Relaxed structures from a DFT study of these cases:
- an O vacancy with added H near the interface of amorphous Al2O3 on β-Ga2O3(-201)
- an O vacancy near the interface of amorphous Al2O3 on β-Ga2O3(-201)

They can include metastable forms and reference structures, such as a clean host or a free molecule. Learned potentials proposed many of the starting structures, and made any amorphous part.

A periodic cell (Al48Ga60HO161, charge +1), relaxed in r2SCAN:
270
Lattice="10.5862 0 0 0.3246 10.5813 0 0 0 25.3893" pbc="T T T"
Al 0.455 9.928 0.031
Ga 5.965 8.678 0.125
Ga 3.674 6.654 0.213
Ga 7.827 0.138 0.426
Ga 9.875 2.25 0.35
Ga 1.687 4.229 0.447
O 3.376 4.851 0.817
O 5.443 6.939 0.784
O 7.601 9.069 1.036
O 0.982 2.665 1.091
O 0.393 5.508 1.076
O 4.759 9.947 1.103
O 9.588 0.463 1.182
O 3.88 1.906 1.238
O 6.208 4.011 1.154
O 8.385 6.129 1.167
O 6.65 1.427 1.263
O 2.608 7.687 1.284
O 10.486 8.486 1.312
O 1.846 10.424 1.316
O 8.822 3.38 1.419
Ga 6.461 5.88 2.013
Ga 4.344 3.757 2.08
Ga 2.079 1.596 2.232
Ga 1.04 7.18 2.243
Ga 8.692 8.019 2.186
Ga 3.214 9.27 2.163
Ga 5.073 0.787 2.414
Ga 7.276 2.893 2.478
Ga 9.389 4.939 2.48
Ga 10.845 10.108 2.632
O 4.946 5.302 3.122
O 2.771 3.205 3.163
O 7.126 7.354 3.156
O 3.323 0.382 3.297
O 5.513 2.52 3.333
O 9.901 6.709 3.263
O 7.674 4.629 3.362
O 2.077 6.029 3.429
O 4.292 8.187 3.417
O 1.494 8.827 3.408
O 0.633 1.07 3.495
O 9.263 9.44 3.461
O 6.46 10.255 3.513
O 8.329 1.763 3.607
O 10.526 3.926 3.583
Ga 3.793 6.491 3.943
Ga 5.994 8.531 4.007
Ga 1.668 4.354 4.065
Ga 7.8 0.097 4.157
Ga 10.014 2.259 4.152
Ga 3.211 0.525 5.149
Ga 9.772 6.879 5.13
Ga 5.401 2.646 5.187
Ga 7.58 4.762 5.207
Ga 1.399 8.955 5.245
O 4.91 0.962 5.727
O 9.28 5.208 5.745
O 7.091 3.082 5.77
O 0.864 7.282 5.752
O 3.083 9.438 5.756
O 4.249 3.842 5.937
O 1.511 4.492 5.934
O 6.433 5.964 5.937
O 3.689 6.606 5.855
O 5.886 8.711 5.895
O 7.706 0.258 6.003
O 2.079 1.718 5.962
O 9.883 2.388 6.007
O 8.632 8.052 5.957
O 10.813 10.166 5.991
Ga 4.879 5.386 6.926
Ga 1.926 6.23 6.943
Ga 4.129 8.349 6.922
Ga 0.523 1.137 6.983
Ga 8.13 2.026 7.025
Ga 2.699 3.258 6.957
Ga 10.307 4.143 6.989
Ga 7.078 7.483 6.951
Ga 9.254 9.588 6.985
Ga 6.282 10.481 6.966
O 2.564 7.77 7.95
O 9.336 0.773 8.024
O 6.571 1.441 8.023
O 0.943 2.907 7.989
O 8.761 3.562 8.048
O 3.137 5.03 7.975
O 0.38 5.652 8.022
O 5.31 7.128 7.964
O 7.485 9.228 7.994
O 4.752 9.884 7.983
O 1.567 0.066 8.212
O 3.738 2.203 8.199
O 5.919 4.34 8.213
O 8.101 6.423 8.231
O 10.286 8.528 8.231
Ga 3.271 0.508 8.724
Ga 1.414 8.952 8.739
Ga 5.42 2.664 8.751
Ga 7.604 4.758 8.824
Ga 9.8 6.847 8.78
Ga 0.824 3.061 9.839
Ga 3.015 5.181 9.834
Ga 5.216 7.264 9.82
Ga 7.392 9.357 9.846
Ga 9.247 0.891 9.884
O 0.359 1.367 10.382
O 2.523 3.502 10.391
O 4.702 5.612 10.433
O 6.898 7.689 10.437
O 9.065 9.804 10.451
O 5.948 0.006 10.647
O 3.186 0.656 10.594
O 5.325 2.801 10.628
O 1.86 6.365 10.646
O 4.067 8.46 10.603
O 1.302 9.085 10.598
O 8.101 2.053 10.738
O 10.261 4.207 10.701
O 7.511 4.862 10.699
O 9.688 6.981 10.661
Ga 1.441 0.285 11.523
Ga 6.476 1.583 11.616
Ga 3.57 2.454 11.628
Ga 2.506 7.891 11.627
Ga 10.116 8.715 11.648
Ga 4.699 9.992 11.61
Ga 8.734 3.6 11.74
Ga 5.747 4.558 11.686
Ga 0.298 5.788 11.675
Ga 7.927 6.634 11.717
O 10.796 10.259 12.546
O 2.034 1.853 12.6
O 2.921 9.635 12.617
O 4.785 1.196 12.687
O 6.973 3.245 12.746
O 4.182 3.988 12.656
O 6.367 6.074 12.718
O 8.561 8.198 12.688
O 9.147 5.396 12.779
O 0.694 7.552 12.79
O 5.756 8.976 12.848
H 7.495 0.363 12.885
O 9.849 2.516 12.929
O 1.388 4.784 12.854
O 3.52 6.918 12.947
Ga 0.941 3.126 13.367
Ga 5.232 7.332 13.443
Ga 7.457 9.471 13.402
Ga 3.066 5.221 13.463
Ga 10.053 0.878 13.767
Al 2.752 9.777 14.37
Al 4.641 1.218 14.489
Al 6.904 3.338 14.546
Al 9.138 5.491 14.589
Al 0.522 7.675 14.607
O 1.213 0.414 14.884
O 6.289 1.71 14.945
O 4.388 10.177 14.926
O 8.551 3.877 15.062
O 10.759 5.996 15.115
O 9.042 0.934 15.247
O 0.74 2.991 15.216
O 5.668 4.49 15.196
O 2.099 8.335 15.159
O 3.508 2.33 15.319
O 2.902 5.087 15.267
O 7.982 6.651 15.306
O 5.327 7.369 15.302
O 7.255 9.49 15.261
O 9.927 8.762 15.461
Al 6.395 6.032 15.899
Al 1.832 1.76 15.969
Al 7.222 0.68 16.149
Al 4.047 3.9 16.092
Al 9.598 2.793 16.248
Al 5.528 9.047 16.155
Al 1.339 5.168 16.435
Al 8.383 8.185 16.385
Al 10.255 10.32 16.425
O 5.594 0.139 17.034
O 7.901 2.316 17.005
Al 2.295 8.342 16.969
O 0.069 1.397 17.114
O 10.442 4.197 17.198
O 3.916 9.053 17.246
O 1.464 6.808 17.326
O 6.72 8.092 17.34
O 8.638 10.264 17.323
O 2.607 4.162 17.41
O 6.887 5.253 17.396
O 1.008 9.525 17.44
O 2.576 1.035 17.476
O 5.052 3.514 17.656
O 9.269 7.166 17.702
Al 4.057 0.139 17.904
Al 6.926 3.41 18.087
Al 1.072 0.489 18.29
Al 8.168 5.926 18.378
Al 3.764 4.114 18.716
Al 0.294 7.386 18.709
Al 7.727 0.525 18.909
Al 10.184 4.098 18.935
O 8.427 4.238 18.984
Al 6.594 8.256 19.123
O 6.579 1.907 19.155
O 4.325 0.438 19.648
O 10.679 5.732 19.568
O 2.069 7.902 19.602
O 4.132 5.556 19.65
O 7.45 6.794 19.732
O 4.887 8.336 19.701
O 0.443 2.857 19.849
O 7.496 9.615 19.752
O 1.146 0.174 19.947
O 9.113 0.682 19.913
O 10.269 8.579 19.91
O 3.446 2.927 19.985
Al 3.573 7.171 20.111
Al 5.168 2.065 20.277
Al 1.91 3.06 20.829
Al 1.206 9.096 20.846
Al 4.389 9.708 20.793
Al 10.506 1.262 20.919
Al 9.036 9.581 20.896
O 5.779 3.711 20.953
Al 4.998 5.291 21.335
Al 0.3 5.809 21.322
Al 7.96 6.481 21.409
O 1.637 4.646 21.676
O 9.216 5.223 21.838
O 4.062 6.853 21.792
O 2.889 9.416 21.759
O 8.631 8.014 21.935
O 10.585 10.221 21.922
O 5.373 1.46 21.964
O 1.55 1.81 21.958
O 0.885 7.318 21.996
O 6.378 6.224 22.08
O 5.519 9.306 22.081
O 9.48 2.197 22.241
O 8.126 10.538 22.327
Al 6.138 0.056 22.748
Al 5.586 3.123 22.759
O 4.265 4.393 22.758
Al 5.46 7.632 22.829
Al 8.873 3.721 22.904
Al 9.242 0.637 23.229
Al 2.628 4.746 23.177
O 7.173 3.686 23.483
Al 3.086 9.397 23.554
Al 1.724 1.706 23.684
Al 0.964 7.361 23.734
Al 8.61 8.276 23.689
O 6.899 7.952 23.991
O 3.041 0.517 24.099
O 2.047 3.392 24.156
O 2.174 6.121 24.215
O 9.853 7.026 24.242
O 4.247 8.141 24.185
O 1.511 8.942 24.261
O 0.224 1.016 24.362
O 5.255 2.403 24.403
O 9.739 4.133 24.411
O 9.401 9.715 24.408
O 6.182 10.485 24.501
O 8.251 1.662 24.68
Al 4.474 0.957 25.145
Al 6.803 2.865 25.143
Al 9.575 5.643 25.302

A periodic cell (Al48Ga60HO161, charge +3), relaxed in r2SCAN:
270
Lattice="10.5862 0 0 0.3246 10.5813 0 0 0 25.3893" pbc="T T T"
Al 0.449 9.927 0.032
Ga 5.962 8.672 0.132
Ga 3.67 6.649 0.211
Ga 7.821 0.132 0.424
Ga 9.874 2.246 0.352
Ga 1.679 4.225 0.443
O 3.367 4.848 0.822
O 5.436 6.936 0.792
O 0.976 2.665 1.1
O 0.387 5.505 1.083
O 7.593 9.068 1.051
O 4.757 9.939 1.107
O 9.582 0.459 1.188
O 3.877 1.899 1.237
O 6.204 4.005 1.157
O 8.377 6.121 1.172
O 6.647 1.418 1.269
O 2.606 7.677 1.289
O 10.477 8.48 1.32
O 1.841 10.418 1.318
O 8.818 3.368 1.426
Ga 6.455 5.871 2.007
Ga 4.339 3.747 2.068
Ga 2.075 1.587 2.224
Ga 1.032 7.168 2.23
Ga 8.685 8.011 2.187
Ga 3.209 9.264 2.153
Ga 5.072 0.776 2.402
Ga 7.27 2.882 2.471
Ga 9.38 4.928 2.475
Ga 10.838 10.098 2.631
O 4.942 5.29 3.126
O 2.772 3.189 3.169
O 7.122 7.341 3.166
O 3.32 0.371 3.293
O 5.509 2.507 3.33
O 9.893 6.696 3.264
O 7.669 4.611 3.369
O 2.06 6.029 3.439
O 4.277 8.19 3.433
O 1.489 8.818 3.41
O 0.63 1.057 3.503
O 9.26 9.43 3.478
O 6.443 10.256 3.537
O 8.309 1.764 3.631
O 10.508 3.924 3.598
Ga 3.784 6.485 3.916
Ga 1.659 4.342 4.038
Ga 5.987 8.523 3.992
Ga 10.006 2.247 4.138
Ga 7.793 0.09 4.151
Ga 3.2 0.509 5.13
Ga 9.769 6.857 5.116
Ga 5.391 2.628 5.166
Ga 7.572 4.732 5.203
Ga 1.397 8.94 5.234
O 4.885 0.96 5.753
O 7.062 3.067 5.82
O 9.26 5.199 5.77
O 3.679 6.602 5.849
O 0.844 7.281 5.78
O 3.067 9.44 5.793
O 4.249 3.819 5.943
O 1.502 4.475 5.918
O 6.429 5.948 5.931
O 5.878 8.708 5.904
O 7.687 0.248 6.018
O 2.068 1.693 5.958
O 9.864 2.362 6.007
O 8.631 8.031 5.956
O 10.808 10.144 6.005
Ga 2.679 3.244 6.916
Ga 4.864 5.384 6.888
Ga 1.929 6.21 6.916
Ga 7.078 7.457 6.924
Ga 4.123 8.337 6.918
Ga 6.264 10.452 6.931
Ga 0.513 1.121 6.961
Ga 8.116 1.991 7.032
Ga 10.3 4.111 6.962
Ga 9.254 9.562 6.963
O 9.308 0.748 8.046
O 0.926 2.877 7.968
O 3.136 5.015 7.953
O 0.4 5.603 8.02
O 5.308 7.128 7.959
O 2.573 7.745 7.974
O 7.497 9.197 7.992
O 4.763 9.882 8.032
O 6.524 1.393 8.097
O 8.755 3.52 8.066
O 1.533 0.06 8.236
O 3.687 2.206 8.205
O 5.904 4.369 8.209
O 8.102 6.416 8.238
O 10.267 8.517 8.259
Ga 3.234 0.502 8.706
Ga 5.372 2.704 8.664
Ga 9.827 6.803 8.739
Ga 1.407 8.929 8.724
Ga 7.607 4.742 8.791
H 5.761 0.333 9.701
Ga 0.802 3.042 9.799
Ga 2.99 5.178 9.791
Ga 5.2 7.253 9.798
Ga 7.566 9.161 9.815
Ga 9.26 0.861 9.892
O 0.362 1.357 10.407
O 2.488 3.506 10.374
O 4.671 5.606 10.426
O 6.897 7.612 10.438
O 9.106 9.779 10.513
O 3.246 0.631 10.607
O 5.29 2.775 10.579
O 1.853 6.357 10.631
O 9.71 6.946 10.628
O 1.341 9.078 10.603
O 6.35 10.518 10.556
O 10.245 4.175 10.68
O 7.495 4.806 10.68
O 4.123 8.437 10.697
O 8.103 1.96 10.843
Ga 1.466 0.267 11.523
Ga 6.439 1.724 11.641
Ga 3.535 2.449 11.556
Ga 0.309 5.75 11.639
Ga 7.956 6.53 11.632
Ga 2.498 7.863 11.63
Ga 5.716 4.583 11.666
Ga 10.188 8.682 11.653
Ga 4.715 9.934 11.745
Ga 8.76 3.573 11.75
O 2.075 1.822 12.612
O 4.18 3.934 12.633
O 8.626 8.089 12.611
O 10.834 10.234 12.567
O 4.914 1.093 12.67
O 6.963 3.266 12.749
O 9.153 5.35 12.739
O 6.352 6.067 12.7
O 2.957 9.622 12.654
O 1.374 4.749 12.834
O 0.721 7.541 12.802
O 9.859 2.492 12.943
O 3.458 6.859 12.947
O 5.891 8.88 12.909
Ga 0.954 3.093 13.369
Ga 5.136 7.279 13.412
Ga 3.045 5.151 13.458
Ga 10.078 0.858 13.778
Ga 7.499 8.529 13.888
Al 2.751 9.787 14.408
Al 4.686 1.204 14.502
Al 9.138 5.529 14.538
Al 6.909 3.377 14.558
Al 0.532 7.689 14.64
O 1.201 0.425 14.916
O 6.331 1.728 14.91
O 4.4 10.179 14.919
O 8.551 3.937 15.059
O 10.736 6.015 15.115
O 7.907 6.796 15.056
O 9.036 0.932 15.233
O 0.756 3.01 15.216
O 5.661 4.527 15.17
O 2.105 8.347 15.191
O 3.542 2.333 15.31
O 2.899 5.086 15.259
O 5.338 7.415 15.283
O 7.267 9.513 15.364
O 9.915 8.794 15.473
Al 6.405 6.071 15.852
Al 1.854 1.794 15.989
Al 7.249 0.735 16.149
Al 4.058 3.918 16.097
Al 5.502 9.081 16.209
Al 9.618 2.843 16.254
Al 1.344 5.179 16.448
Al 10.329 10.373 16.395
Al 8.421 8.436 16.665
O 5.591 0.196 17.02
O 7.916 2.337 16.982
Al 2.299 8.363 17.018
O 0.073 1.434 17.112
O 10.452 4.223 17.207
O 6.987 5.3 17.3
O 1.456 6.819 17.326
O 3.921 9.092 17.262
O 8.673 10.251 17.334
O 2.627 4.164 17.402
O 6.709 8.137 17.397
O 1.028 9.571 17.44
O 2.581 1.073 17.491
O 5.091 3.58 17.651
O 9.271 7.211 17.722
Al 4.064 0.186 17.928
Al 6.948 3.424 18.087
Al 1.069 0.535 18.316
Al 8.187 5.948 18.388
Al 3.78 4.134 18.723
Al 0.322 7.387 18.75
Al 10.185 4.1 18.95
Al 7.727 0.534 18.957
O 8.423 4.247 18.973
O 6.586 1.919 19.141
Al 6.564 8.252 19.19
O 10.663 5.737 19.577
O 2.063 7.906 19.584
O 4.341 0.452 19.663
O 4.132 5.575 19.654
O 7.441 6.785 19.741
O 4.861 8.349 19.723
O 0.458 2.852 19.835
O 7.504 9.612 19.759
O 9.132 0.69 19.914
O 10.272 8.59 19.917
O 1.159 0.177 19.961
O 3.456 2.933 19.972
Al 3.558 7.179 20.142
Al 5.179 2.08 20.289
Al 1.922 3.062 20.829
Al 4.38 9.728 20.816
Al 10.517 1.265 20.942
O 5.785 3.72 20.948
Al 1.205 9.107 20.865
Al 9.044 9.575 20.922
Al 4.995 5.294 21.346
Al 0.296 5.804 21.339
Al 7.957 6.473 21.428
O 1.639 4.647 21.672
O 9.214 5.215 21.842
O 4.051 6.849 21.812
O 2.883 9.41 21.767
O 8.63 8.01 21.941
O 10.587 10.22 21.93
O 5.385 1.465 21.966
O 1.553 1.813 21.957
O 0.888 7.32 21.993
O 6.371 6.23 22.086
O 5.52 9.309 22.087
O 9.484 2.196 22.244
O 8.129 10.541 22.323
Al 6.143 0.058 22.757
Al 5.589 3.126 22.767
O 4.261 4.383 22.753
Al 5.456 7.634 22.843
Al 8.874 3.716 22.915
Al 9.237 0.641 23.24
Al 2.627 4.744 23.179
O 7.174 3.69 23.486
Al 3.082 9.395 23.568
Al 1.723 1.705 23.687
Al 0.964 7.359 23.736
Al 8.608 8.269 23.7
O 6.898 7.95 23.999
O 3.04 0.516 24.099
O 2.042 3.391 24.156
O 2.172 6.118 24.217
O 9.852 7.021 24.243
O 4.245 8.142 24.195
O 1.505 8.94 24.267
O 0.222 1.014 24.366
O 5.256 2.404 24.406
O 9.74 4.127 24.42
O 9.393 9.714 24.413
O 6.187 10.486 24.509
O 8.248 1.661 24.681
Al 4.473 0.959 25.14
Al 6.805 2.866 25.142
Al 9.571 5.64 25.304

A periodic cell (Al48Ga60HO161, charge +3), relaxed in r2SCAN:
270
Lattice="10.5862 0 0 0.3246 10.5813 0 0 0 25.3893" pbc="T T T"
Al 0.451 9.929 0.034
Ga 5.966 8.677 0.137
Ga 3.674 6.654 0.212
Ga 7.825 0.136 0.427
Ga 9.878 2.25 0.352
Ga 1.684 4.23 0.442
O 3.372 4.853 0.821
O 5.441 6.941 0.796
O 0.981 2.671 1.101
O 0.389 5.509 1.083
O 7.596 9.073 1.054
O 4.759 9.944 1.109
O 9.586 0.464 1.189
O 3.879 1.904 1.238
O 6.209 4.008 1.154
O 8.382 6.129 1.171
O 6.651 1.423 1.269
O 2.611 7.682 1.29
O 10.481 8.485 1.32
O 1.846 10.425 1.32
O 8.827 3.374 1.429
Ga 6.463 5.878 2.007
Ga 4.344 3.754 2.068
Ga 2.081 1.595 2.228
Ga 1.037 7.175 2.23
Ga 8.691 8.018 2.189
Ga 3.213 9.27 2.156
Ga 5.075 0.783 2.403
Ga 7.275 2.89 2.469
Ga 9.39 4.938 2.471
Ga 10.844 10.106 2.632
O 4.949 5.295 3.125
O 2.777 3.199 3.169
O 7.129 7.348 3.17
O 3.328 0.381 3.3
O 5.513 2.515 3.328
O 9.898 6.705 3.27
O 7.674 4.627 3.357
O 2.066 6.036 3.439
O 4.285 8.197 3.434
O 1.498 8.824 3.405
O 0.633 1.067 3.502
O 9.266 9.437 3.478
O 6.448 10.264 3.535
O 8.314 1.772 3.629
O 10.514 3.938 3.601
Ga 3.791 6.491 3.913
Ga 1.666 4.351 4.043
Ga 5.995 8.532 3.997
Ga 7.797 0.097 4.147
Ga 10.011 2.261 4.131
Ga 3.226 0.516 5.141
Ga 9.774 6.87 5.124
Ga 5.398 2.64 5.163
Ga 7.574 4.766 5.185
Ga 1.411 8.945 5.228
O 4.908 0.973 5.77
O 7.072 3.098 5.79
O 9.26 5.212 5.78
O 3.684 6.608 5.844
O 0.852 7.29 5.78
O 3.079 9.447 5.788
O 4.251 3.828 5.939
O 1.503 4.482 5.923
O 6.438 5.97 5.936
O 5.892 8.725 5.905
O 7.706 0.264 6.013
O 2.082 1.707 5.952
O 9.873 2.384 6.004
O 8.64 8.049 5.969
O 10.826 10.153 5.987
Ga 0.542 1.12 6.947
Ga 2.689 3.251 6.923
Ga 4.866 5.396 6.879
Ga 1.933 6.217 6.916
Ga 7.075 7.495 6.932
Ga 4.139 8.351 6.911
Ga 8.13 2.014 6.973
Ga 10.308 4.126 6.971
Ga 9.268 9.577 6.962
Ga 6.288 10.479 6.98
O 9.361 0.753 8.004
O 0.927 2.889 7.976
O 3.131 5.014 7.951
O 0.39 5.625 8.023
O 5.317 7.135 7.95
O 2.594 7.741 7.972
O 7.503 9.25 8.023
O 4.772 9.876 8.026
O 6.593 1.461 8.073
O 8.732 3.522 8.09
O 1.564 0.065 8.238
O 3.693 2.198 8.207
O 5.888 4.374 8.202
O 8.106 6.453 8.229
O 10.294 8.545 8.258
Ga 3.273 0.492 8.746
Ga 5.372 2.691 8.661
Ga 7.583 4.796 8.747
Ga 9.825 6.842 8.743
Ga 1.443 8.93 8.721
H 7.883 2.417 9.712
Ga 9.434 0.725 9.823
Ga 0.829 3.053 9.81
Ga 2.996 5.183 9.789
Ga 5.211 7.285 9.787
Ga 7.433 9.345 9.872
O 0.424 1.355 10.418
O 2.512 3.51 10.393
O 4.675 5.634 10.402
O 6.9 7.676 10.417
O 9.1 9.779 10.512
O 3.247 0.639 10.629
O 8.152 2.02 10.562
O 5.324 2.815 10.575
O 1.864 6.365 10.632
O 9.709 6.95 10.63
O 1.344 9.077 10.601
O 10.261 4.181 10.689
O 7.5 4.81 10.658
O 4.131 8.456 10.692
O 6.39 10.555 10.824
Ga 1.505 0.249 11.55
Ga 6.357 1.637 11.616
Ga 3.531 2.432 11.606
Ga 5.697 4.578 11.606
Ga 0.322 5.774 11.637
Ga 7.934 6.574 11.602
Ga 2.521 7.874 11.629
Ga 10.179 8.677 11.655
Ga 4.785 9.938 11.741
Ga 8.773 3.647 11.778
O 2.039 1.825 12.629
O 4.19 3.949 12.625
O 8.62 8.091 12.617
O 10.835 10.23 12.557
O 4.788 1.168 12.717
O 7.037 3.124 12.693
O 9.139 5.359 12.736
O 6.351 6.031 12.675
O 2.968 9.606 12.661
O 1.354 4.745 12.839
O 0.711 7.533 12.804
O 9.82 2.45 12.876
O 3.45 6.844 12.948
O 5.863 8.836 12.978
Ga 0.904 3.09 13.343
Ga 5.131 7.227 13.437
Ga 3.031 5.137 13.455
Ga 10.086 0.842 13.783
Ga 7.487 8.518 13.895
Al 2.753 9.758 14.413
Al 4.65 1.196 14.531
Al 6.911 3.324 14.518
Al 9.125 5.521 14.538
Al 0.522 7.678 14.642
O 1.188 0.389 14.921
O 6.312 1.695 14.909
O 4.389 10.161 14.948
O 8.542 3.915 15.027
O 7.889 6.772 15.046
O 5.667 4.482 15.144
O 10.723 6.004 15.117
O 9.029 0.92 15.227
O 0.703 2.957 15.184
O 2.099 8.324 15.198
O 3.509 2.324 15.329
O 2.884 5.066 15.256
O 5.318 7.366 15.313
O 7.262 9.49 15.382
O 9.905 8.781 15.476
Al 6.4 6.025 15.837
Al 1.823 1.771 15.989
Al 4.043 3.903 16.099
Al 7.233 0.717 16.154
Al 9.606 2.825 16.239
Al 5.493 9.055 16.223
Al 10.324 10.36 16.391
Al 1.338 5.183 16.457
Al 8.408 8.436 16.679
O 5.583 0.182 17.03
O 7.908 2.329 16.971
Al 2.292 8.352 17.025
O 0.069 1.421 17.108
O 10.45 4.205 17.193
O 6.984 5.281 17.296
O 1.445 6.813 17.332
O 3.913 9.075 17.277
O 8.67 10.247 17.338
O 2.618 4.17 17.409
O 6.705 8.133 17.415
O 1.016 9.557 17.446
O 2.567 1.056 17.492
O 5.081 3.579 17.645
O 9.262 7.204 17.724
Al 4.053 0.174 17.932
Al 6.944 3.417 18.077
Al 1.059 0.521 18.32
Al 8.175 5.941 18.389
Al 3.777 4.136 18.724
Al 0.313 7.383 18.753
Al 10.183 4.092 18.94
Al 7.722 0.529 18.961
O 8.421 4.239 18.966
O 6.582 1.916 19.137
Al 6.559 8.249 19.202
O 10.66 5.73 19.573
O 2.058 7.9 19.586
O 4.334 0.45 19.666
O 4.133 5.576 19.656
O 7.435 6.777 19.746
O 4.858 8.348 19.733
O 0.457 2.847 19.831
O 7.5 9.61 19.768
O 9.13 0.688 19.914
O 10.266 8.585 19.92
O 1.155 0.17 19.965
O 3.455 2.932 19.971
Al 3.554 7.178 20.147
Al 5.176 2.079 20.288
Al 1.92 3.06 20.826
Al 4.376 9.728 20.821
Al 10.515 1.262 20.943
O 5.784 3.719 20.947
Al 1.2 9.1 20.868
Al 9.041 9.573 20.927
Al 4.995 5.293 21.347
Al 0.293 5.8 21.336
Al 7.955 6.47 21.433
O 1.637 4.645 21.669
O 9.212 5.213 21.843
O 4.048 6.846 21.817
O 2.879 9.406 21.771
O 8.627 8.008 21.944
O 10.584 10.218 21.933
O 5.384 1.463 21.965
O 1.552 1.812 21.956
O 0.885 7.317 21.992
O 6.368 6.229 22.091
O 5.516 9.309 22.093
O 9.484 2.195 22.245
O 8.128 10.54 22.328
Al 6.141 0.057 22.759
Al 5.588 3.124 22.765
O 4.26 4.38 22.752
Al 5.454 7.633 22.848
Al 8.874 3.714 22.915
Al 9.237 0.641 23.243
Al 2.626 4.745 23.177
O 7.173 3.688 23.484
Al 3.081 9.394 23.57
Al 1.724 1.706 23.686
Al 0.963 7.359 23.735
Al 8.607 8.271 23.702
O 6.897 7.952 24.002
O 3.04 0.515 24.099
O 2.043 3.392 24.155
O 2.168 6.116 24.217
O 9.852 7.023 24.242
O 4.242 8.14 24.199
O 1.504 8.939 24.268
O 0.223 1.015 24.366
O 5.255 2.403 24.405
O 9.74 4.129 24.42
O 9.394 9.716 24.416
O 6.187 10.487 24.512
O 8.251 1.664 24.682
Al 4.472 0.959 25.142
Al 6.803 2.866 25.14
Al 9.573 5.643 25.302
